Relaxed structures: amorphous Sb19Sn14Ge13Te54

A learned potential made each cell by melting and quenching, and DFT then relaxed it at 0 K.

A cell of the glass, with its volume free (Ge13Sb18Sn14Te53), relaxed in r2SCAN+rVV10:
98
Lattice="14.8237 0 0 0 14.8237 0 0 0 14.8237" pbc="T T T"
Te 13.446 1.459 0.135
Sb 7.536 7.867 0.352
Te 4.697 3.137 0.47
Te 7.16 0.126 0.597
Sn 1.304 5.658 0.749
Sn 14.801 11.475 0.888
Te 4.226 11.322 1.106
Te 9.974 3.056 1.334
Ge 6.933 11.594 1.334
Te 2.518 14.487 1.306
Te 0.999 8.587 1.351
Te 13.371 5.057 1.817
Ge 13.153 7.955 2.027
Sb 2.512 2.453 2.215
Te 12.202 10.811 2.159
Te 7.132 5.341 2.368
Sn 3.961 8.687 2.36
Sb 10.077 5.614 2.621
Te 7.469 9.325 2.83
Te 0.279 13.385 3.429
Te 11.139 0.106 3.676
Te 2.926 5.289 3.688
Sn 7.832 2.833 4.066
Te 14.728 2.432 4.238
Te 7.233 13.165 4.16
Te 3.987 1.147 4.339
Sb 12.568 12.54 4.483
Te 12.405 7.762 4.614
Sb 6.005 6.59 4.671
Sn 14.585 5.604 4.865
Te 0.135 10.088 4.966
Sb 2.771 11.121 4.998
Sb 9.161 11.296 5.108
Te 10.027 4.462 5.188
Ge 8.865 0.27 5.262
Sb 8.673 7.429 5.569
Sn 1.45 0.356 5.704
Sb 12.363 1.937 5.739
Ge 3.447 3.572 5.741
Te 6.15 4.18 6.177
Ge 0.91 7.853 6.164
Te 3.428 8.656 6.348
Te 7.149 9.781 6.612
Ge 6.597 12.943 7.191
Te 9.451 13.252 7.232
Te 2.917 12.829 7.276
Te 13.499 14.654 7.351
Te 13.425 4.519 7.492
Te 6.038 0.743 7.567
Te 11.128 10.081 7.767
Te 3.198 5.701 8.016
Sb 11.839 7.263 8.032
Te 9.883 2.278 8.119
Te 8.834 6.63 8.315
Sb 13.741 10.939 8.308
Te 1.933 1.723 8.562
Te 14.694 8.261 8.624
Sb 4.413 10.536 8.787
Ge 4.15 3.326 9.125
Ge 8.141 9.23 9.259
Ge 0.3 3.694 9.356
Sb 11.759 0.453 9.516
Sn 8.033 0.433 9.674
Sn 4.296 14.466 9.899
Sn 6.048 5.528 9.986
Te 6.35 12.283 10.11
Sb 1.638 5.99 10.442
Sb 1.957 10.801 10.416
Te 5.765 8.413 10.47
Sn 10.384 4.081 10.556
Te 13.103 2.604 10.905
Te 12.056 6.941 10.878
Ge 13.086 11.441 10.918
Te 14.144 13.812 11.011
Te 10.473 11.433 11.156
Te 5.946 1.607 11.454
Te 3.706 4.465 11.644
Sb 9.514 7.763 11.944
Te 2.177 8.585 12.115
Te 3.02 12.631 12.298
Te 1.89 1.473 12.433
Te 7.962 5.43 12.406
Te 9.623 1.781 12.505
Ge 12.056 0.388 12.877
Te 14.731 5.166 12.971
Sn 8.37 13.82 13.005
Te 13.72 10.143 13.141
Sn 4.583 10.008 13.249
Te 7.712 10.458 13.678
Sn 0.661 14.024 13.823
Sb 11.007 10.863 13.924
Sb 4.504 0.594 14.065
Sn 11.909 4.497 14.117
Ge 0.781 2.947 14.324
Ge 7.774 2.69 14.441
Te 10.942 7.417 14.412
Te 4.722 7.321 14.692
Te 10.765 13.614 14.754

A cell of the glass, with its volume free (Ge13Sb20Sn14Te55), relaxed in r2SCAN+rVV10:
102
Lattice="15.2429 0 0 0 15.2429 0 0 0 15.2429" pbc="T T T"
Sn 1.494 12.458 0.188
Te 3.843 0.977 0.332
Sb 9.138 6.217 0.335
Te 6.411 7.047 0.335
Te 14.026 14.236 0.271
Ge 1.1 0.941 0.407
Sn 4.954 4.06 0.375
Te 11.991 12.2 0.407
Te 3.919 10.672 0.699
Sb 1.822 8.532 1.065
Sb 12.292 6.51 1.543
Te 9.033 9.856 1.461
Te 9.635 0.626 1.688
Te 7.646 3.409 1.651
Ge 6.888 0.591 1.787
Sb 12.888 2.417 1.955
Ge 10.616 13.527 2.137
Te 0.512 2.902 2.172
Te 14.986 6.566 2.356
Sb 6.632 8.759 2.573
Te 0.055 11.188 2.788
Te 6.534 12.837 2.791
Sb 14.869 13.986 2.993
Ge 8.96 11.921 3.078
Te 3.969 4.356 3.304
Te 3.329 7.932 3.391
Te 11.784 4.516 3.523
Sb 3.381 1.463 3.574
Te 11.24 8.253 3.74
Sn 2.961 10.966 3.709
Te 12.258 14.211 4.117
Sb 6.632 4.03 4.238
Te 6.083 1.043 4.436
Te 7.847 6.881 4.366
Sn 12.236 10.989 4.561
Te 3.021 13.824 5.083
Sn 1.441 7.084 5.465
Te 9.453 11.312 5.527
Sn 5.719 13.176 5.53
Te 1.543 2.359 5.781
Sb 12.912 7.306 5.799
Te 5.5 10.296 5.999
Ge 9.403 14.58 6.042
Sb 12.511 2.272 6.128
Te 1.362 9.995 6.194
Te 9.71 2.173 6.351
Te 14.879 14.171 6.623
Te 10.709 6.059 7.109
Te 3.907 6.393 7.062
Sn 6.901 7.612 7.082
Te 12.95 9.848 7.197
Ge 1.971 0.193 7.387
Te 7.168 14.33 7.611
Ge 3.486 10.228 7.683
Ge 12.368 4.218 8.009
Sb 2.196 3.834 8.265
Sb 13.158 0.451 8.378
Te 10.779 14.094 8.369
Sb 9.28 8.861 8.535
Sn 0.128 11.898 8.48
Te 14.457 5.72 8.628
Te 4.708 2.474 8.724
Te 7.739 4.933 8.655
Te 3.204 12.525 8.969
Sb 3.379 8.093 9.259
Sn 9.326 1.342 9.38
Te 0.752 1.664 9.609
Te 7.516 10.786 9.63
Sn 12.123 8.429 9.826
Te 11.596 3.02 10.197
Ge 8.764 6.82 10.241
Te 15.05 9.221 10.186
Sn 5.52 4.969 10.521
Ge 5.624 9.177 10.471
Sb 3.414 0.723 10.691
Te 14.548 13.483 10.86
Te 2.308 5.059 11.155
Sb 14.716 4.566 11.334
Ge 2.136 11.633 11.417
Sn 9.192 12.94 11.393
Te 6.265 14.598 11.455
Te 11.419 10.685 11.621
Ge 13.989 11.112 11.724
Sb 10.771 6.006 11.877
Te 6.858 7.418 11.945
Te 10.441 0.294 12.291
Te 4.426 10.367 12.528
Sn 1.439 8.205 12.6
Te 6.755 3.442 12.708
Sb 3.152 2.754 12.852
Te 2.409 13.89 12.883
Te 14.199 6.704 13.138
Te 0.457 2.276 13.376
Sb 9.37 4.031 13.643
Sb 8.001 0.167 13.695
Te 10.232 8.088 13.755
Sn 5.165 13.096 13.819
Te 15.052 10.393 14.074
Te 8.328 12.622 14.185
Te 2.774 6.327 14.793
Te 12.582 3.962 14.889
Ge 0.205 4.942 15.235

A cell of the glass, with its volume free (Ge13Sb18Sn14Te53), relaxed in r2SCAN+rVV10:
98
Lattice="14.6619 0 0 0 14.6619 0 0 0 14.6619" pbc="T T T"
Te 6.869 5.14 0.014
Ge 0.166 9.201 0.294
Te 3.512 14.468 0.41
Sb 6.648 9.481 0.502
Sb 3.78 6.951 0.756
Sb 5.295 2.905 0.94
Sn 10.508 1.72 1.402
Te 8.759 11.273 1.373
Te 12.428 9.328 1.557
Sn 13.272 3.355 1.793
Ge 1.111 4.538 1.756
Te 0.356 12.499 1.763
Te 7.877 0.576 1.881
Sn 10.484 6.646 2.156
Te 1.337 7.177 2.212
Sn 5.416 13.026 2.178
Te 4.064 10.299 2.29
Sn 1.487 0.623 2.384
Sb 12.344 12.075 2.519
Te 9.149 4.066 2.889
Te 7.19 7.75 3.117
Sn 5.255 5.544 3.262
Te 2.366 3.256 3.699
Te 11.354 0.382 3.993
Te 13 5.977 3.953
Sn 1.815 11.636 4.241
Ge 13.982 0.784 4.348
Te 3.558 14.035 4.386
Sb 14.529 9.345 4.738
Te 10.241 9.455 4.788
Te 7.203 11.706 4.787
Sn 5.434 9.346 4.868
Sb 5.386 1.963 4.983
Sb 10.965 3.385 4.97
Te 3.428 7.04 5.19
Sb 12.535 11.363 5.417
Te 6.652 4.495 5.587
Sn 0.631 4.835 5.847
Te 0.05 13.403 5.912
Te 7.509 0.332 5.965
Sb 12.308 7.634 6.185
Te 13.941 2.346 6.526
Ge 5.49 12.923 6.572
Te 10.017 5.708 6.787
Te 3.389 10.855 6.754
Sb 8.958 2.695 6.943
Ge 8.789 10.611 6.868
Sb 1.169 8.957 7.22
Te 6.839 8.367 7.357
Ge 4.288 1.935 7.494
Sb 4.829 6.159 7.555
Te 10.386 12.886 7.645
Te 2.956 14.372 8.134
Te 2.761 3.94 8.264
Te 13.862 6.018 8.332
Sb 11.343 1.828 8.427
Ge 11.639 4.597 8.636
Te 14.061 10.758 8.576
Te 10.249 8.83 8.892
Ge 5.111 9.82 8.965
Te 6.613 12.201 8.961
Te 6.199 1.732 9.286
Te 3.087 7.506 9.499
Sb 0.939 1.758 9.613
Te 7.204 5.184 9.941
Sb 11.145 11.407 9.907
Sb 4.571 14.005 10.492
Te 13.63 14.32 10.627
Te 9.684 1.276 10.789
Sn 8.692 7.471 11.013
Sb 0.157 9.532 11.002
Te 2.569 11.833 11.008
Te 10.908 5.321 11.105
Sn 4.694 3.497 11.153
Te 13.955 3.632 11.207
Te 6.302 9.025 11.393
Ge 8.861 3.711 11.482
Ge 4.738 6.806 11.588
Te 8.923 11.624 11.655
Te 2.653 1.356 11.835
Te 12.29 8.308 11.759
Te 0.835 5.847 12.182
Ge 0.875 13.538 12.461
Sn 12.217 1.358 12.664
Te 13.867 11.332 12.961
Te 6.273 1.723 13.107
Te 2.899 8.335 13.1
Te 5.821 11.95 13.581
Ge 13.756 7.174 13.699
Sn 10.683 10.277 13.755
Ge 8.484 3.138 13.882
Te 9.088 7.762 14.018
Sn 3.009 11.477 14.032
Sb 8.46 13.56 14.246
Te 2.984 4.268 14.451
Te 11.377 13.734 14.472
Te 12.034 5.315 14.612
Te 0.056 1.683 14.652

A cell of the glass, with its volume free (Ge13Sb20Sn14Te55), relaxed in r2SCAN+rVV10:
102
Lattice="15.048 0 0 0 15.048 0 0 0 15.048" pbc="T T T"
Sn 13.366 1.803 0.136
Te 14.478 14.115 0.089
Te 8.293 7.818 0.163
Te 10.714 0.304 0.351
Te 8.071 3.018 0.352
Te 3.974 3.022 0.835
Ge 2.033 6.979 1.077
Te 5.301 10.804 1.244
Ge 8.997 10.465 1.269
Ge 9.518 5.084 1.445
Sb 12.742 7.602 1.64
Ge 5.995 8.05 1.691
Sb 1.511 4.388 1.801
Te 7.082 14.028 1.982
Te 11.394 11.348 2.093
Sb 1.03 10.891 2.583
Te 1.832 15.002 2.79
Sn 9.117 1.138 2.92
Ge 14.373 13.988 2.859
Te 13.889 5.411 3.016
Te 2.922 8.737 2.958
Te 6.252 4.919 3.23
Te 13.522 1.531 3.392
Sn 7.332 11.529 3.618
Sn 4.481 2.654 3.715
Te 10.461 3.831 3.812
Te 13.954 9.445 3.829
Sb 4.554 14.61 4.246
Sb 8.815 6.371 4.405
Te 2.312 4.316 4.716
Sb 0.491 7.142 4.712
Te 10.666 14.28 4.682
Sb 4.602 6.521 4.956
Te 6.847 8.605 4.985
Te 11.002 8.107 5.149
Te 4.631 11.823 5.101
Sb 0.923 1.214 5.24
Te 7.09 0.72 5.311
Sn 11.663 1.801 5.746
Ge 8.316 13.432 5.739
Te 14.714 13.794 6.12
Sb 1.329 11.238 6.438
Te 3.364 0.264 6.788
Ge 8.177 5.532 6.943
Te 14.103 5.807 6.856
Sn 8.972 9.586 6.859
Te 2.519 8.36 7.013
Te 4.628 2.918 7.264
Te 5.6 5.718 7.533
Sn 11.308 12.016 7.471
Ge 5.053 12.805 7.64
Te 8.964 3.126 7.652
Te 14.012 10.323 7.705
Sn 12.075 7.749 7.971
Ge 6.808 1.478 8.106
Te 14.596 2.348 8.107
Te 8.841 13.853 8.353
Te 6.495 10.575 8.555
Te 9.127 7.273 8.698
Te 2.686 12.011 8.812
Te 12.132 14.537 8.821
Sb 0.626 7.257 8.852
Sb 14.987 14.653 8.991
Te 2.266 4.985 9.374
Sn 11.886 2.901 9.64
Te 10.68 10.705 10.035
Sb 4.245 9.3 10.109
Ge 7.761 12.227 10.32
Ge 7.202 2.411 10.585
Te 12.846 5.679 10.612
Sn 13.461 9.723 10.79
Te 5.454 14.216 10.804
Te 5.903 7.015 10.892
Sn 0.027 3.486 10.963
Te 1.874 1.035 11.296
Te 8.916 4.395 11.335
Te 14.472 12.343 11.542
Sn 11.773 13.343 11.485
Te 1.787 8.412 11.79
Te 8.675 0.519 11.852
Sb 2.851 13.431 11.897
Sb 3.248 5.883 11.954
Te 12.747 1.471 12.115
Te 5.155 3.059 12.348
Sn 7.889 8.898 12.417
Te 5.347 10.656 12.404
Sb 10.802 6.862 12.619
Ge 10.136 2.292 13.319
Sb 7.037 4.882 13.448
Te 12.075 9.212 13.48
Sb 6.11 14.955 13.489
Te 0.968 4.457 13.703
Te 8.993 11.598 13.846
Sn 3.299 9.58 14.207
Sb 1.864 1.628 14.338
Sb 14.794 7.807 14.613
Te 3.447 14.075 14.601
Te 11.753 5.246 14.811
Te 4.386 6.832 14.817
Ge 6.741 12.623 14.787
Sb 11.916 12.8 14.76
Te 0.171 10.613 14.965

A cell of the glass, with its volume free (Ge13Sb18Sn14Te53), relaxed in r2SCAN+rVV10:
98
Lattice="14.9559 0 0 0 14.9559 0 0 0 14.9559" pbc="T T T"
Te 3.853 10.15 0.071
Te 3.253 4.58 0.161
Te 7.179 2.091 0.344
Sb 14.043 5.956 0.348
Te 12.119 14.91 0.348
Ge 9.405 12.534 0.733
Te 7.783 10.492 0.795
Sn 1.141 9.494 1.021
Ge 11.867 12.284 1.217
Sn 4.932 7.031 1.324
Te 12.21 3.526 1.545
Sn 14.569 1.563 1.791
Sn 8.379 4.511 1.797
Te 13.141 8.194 1.802
Ge 14.62 11.791 1.752
Ge 1.311 5.417 1.853
Te 1.504 13.766 1.866
Te 8.255 14.143 2.491
Sb 5.723 12.908 2.619
Sb 10.969 1.21 2.748
Te 2.243 7.615 2.944
Te 5.771 4.733 3.131
Te 9.367 7.373 3.264
Ge 8.089 9.668 3.253
Te 4.727 0.484 3.452
Te 1.191 3.504 3.604
Te 11.505 10.971 3.611
Te 5.616 8.941 3.773
Sb 2.557 12.16 4.06
Te 13.594 6.873 4.297
Te 14.938 11.065 4.304
Te 13.107 0.533 4.37
Sn 13.049 3.898 4.478
Te 9.999 4.091 5.115
Sn 7.051 6.653 5.063
Ge 8.578 11.138 5.246
Sb 10.425 13.169 5.177
Te 6.022 11.964 5.451
Sb 11.161 8.292 5.631
Ge 4.154 0.16 6.017
Te 7.944 1.322 6.144
Te 1.794 13.988 6.06
Te 3.936 2.813 6.324
Te 3.541 6.257 6.258
Sb 1.182 7.836 6.824
Ge 6.46 14.203 6.793
Te 2.72 10.262 6.945
Te 8.742 9.279 7.03
Te 13.666 5.418 7.075
Sb 10.84 5.809 7.16
Te 13.224 9.58 7.446
Te 11.74 12.962 7.678
Te 7.082 5.019 8.147
Sb 5.093 9.29 8.1
Sb 6.214 2.397 8.161
Sb 1.835 3.619 8.226
Te 0.49 1.212 8.554
Sn 12.837 2.631 8.75
Te 7.498 12.954 8.859
Sb 4.146 6.703 9.114
Sb 9.87 14.524 9.242
Te 1.461 7.537 9.639
Te 3.982 14.817 9.749
Sn 2.429 12.319 9.825
Sb 12.616 9.354 10.137
Sn 11.319 6.46 10.291
Te 8.048 7.681 10.333
Te 14.149 11.705 10.419
Te 9.991 10.563 10.509
Te 4.824 10.739 10.523
Te 3.438 3.463 10.609
Te 13.802 4.716 10.638
Te 9.875 3.973 10.695
Ge 7.45 5.177 10.83
Te 12.439 0.956 11.222
Te 7.567 1.548 11.188
Ge 10.429 12.972 11.458
Sb 1.883 1.029 11.699
Ge 5.532 0.036 11.879
Te 4.447 7.127 12.254
Sn 2.772 9.547 12.352
Ge 12.908 3.155 12.616
Sb 2.13 5.471 12.59
Sb 12.891 12.996 12.629
Te 1.778 12.891 12.757
Sn 9.059 8.739 12.885
Te 6.465 12.778 12.955
Te 11.459 7.016 13.133
Sn 6.091 4.173 13.261
Ge 8.943 13.525 13.427
Sb 9.218 1.246 13.539
Sn 10.469 4.275 13.608
Te 0.435 7.876 13.608
Te 3.976 1.245 13.659
Te 0.306 2.747 13.787
Te 12.203 10.633 14.126
Te 7.526 6.338 14.589
Sn 3.783 13.182 14.893

A cell of the glass, with its volume free (Ge13Sb20Sn14Te55), relaxed in r2SCAN+rVV10:
102
Lattice="15.0315 0 0 0 15.0315 0 0 0 15.0315" pbc="T T T"
Sb 14.049 7.784 0.071
Sb 9.381 5.264 0.225
Te 9.015 8.8 0.211
Te 4.981 6.007 0.63
Te 4.446 1.113 0.731
Ge 0.944 4.162 0.8
Ge 5.813 13.647 0.935
Te 5.419 10.381 0.973
Sb 10.202 11.278 1.062
Ge 13.41 1.174 1.252
Te 8.587 2.798 1.359
Te 13.402 5.035 1.443
Te 8.462 14.17 1.422
Sn 5.899 3.437 1.533
Te 1.537 9.251 1.634
Te 12.66 13.572 1.62
Te 2.145 13.221 1.663
Ge 2.842 5.296 2.149
Te 12.231 9.343 2.081
Ge 7.409 9.055 2.231
Te 0.799 2.207 2.703
Ge 14.84 12.454 2.79
Sn 3.259 0.627 3.432
Te 9.919 6.008 3.472
Sb 3.507 11.42 3.528
Te 11.69 2.046 3.832
Te 4.228 3.772 3.85
Sb 7.196 6.779 3.759
Sb 2.001 7.287 3.753
Te 8.668 10.647 3.91
Sn 14.444 9.854 3.989
Sb 8.783 13.749 4.209
Ge 11.132 8.195 4.42
Te 5.412 13.452 4.407
Sn 11.978 14.198 4.505
Te 0.02 14.383 4.59
Sb 14.021 3.461 4.651
Te 4.394 8.318 4.745
Te 13.46 6.913 4.806
Te 7.981 1.355 5.372
Te 2.003 10.807 5.947
Te 12.733 11.244 5.922
Sn 6.554 10.669 6.2
Te 7.658 7.816 6.421
Te 1.805 5.529 6.476
Te 11.339 3.983 6.624
Sb 6.11 4.612 6.593
Te 15.017 1.865 6.771
Sb 0.041 12.651 6.91
Sb 5.978 0.009 6.976
Sn 0.031 7.854 7.199
Te 4.433 2.358 7.321
Sn 10.257 9.015 7.378
Te 8.922 11.903 7.412
Sb 4.21 6.647 7.547
Te 11.252 0.008 7.959
Te 3.007 13.934 8.031
Sn 9.129 2.242 8.12
Sn 12.855 2.377 8.645
Te 10.944 6.006 8.619
Te 7.582 4.913 9.05
Sn 1.086 3.757 9.096
Te 13.768 6.007 9.121
Te 5.386 10.597 9.298
Ge 2.187 1.098 9.369
Sb 0.558 10.955 9.471
Te 7.377 0.361 9.733
Ge 6.571 7.656 9.702
Te 1.948 8.509 9.755
Te 12.836 10.227 9.872
Te 3.616 5.111 10.077
Te 15.015 14.75 10.078
Ge 5.599 2.856 10.152
Te 9.094 8.676 10.19
Sn 8.043 11.481 10.191
Sn 4.723 13.487 10.55
Te 11.107 13.904 10.551
Te 10.492 3.051 11.004
Sn 14.569 7.916 11.37
Te 3.709 1.156 11.558
Ge 0.258 12.443 11.776
Sb 9.274 0.673 11.943
Te 14.764 3.59 12.053
Sb 4.013 9.99 12.122
Sb 13.523 1.03 12.19
Sb 8.615 5.076 12.326
Te 6.279 7.26 12.425
Ge 12.344 10.142 12.538
Te 2.808 12.53 12.666
Te 6.57 3.224 12.842
Ge 4.5 5.18 12.831
Te 11.856 7.547 13.077
Te 10.546 11.878 13.221
Te 6.519 13.567 13.309
Sb 6.625 10.718 13.395
Te 1.246 6.451 13.472
Sn 2.001 2.637 13.685
Te 14.618 10.422 13.809
Sb 11.877 4.216 14.118
Te 0.315 0.211 14.26
Te 11.267 1.436 14.51
Sb 3.218 8.317 14.535
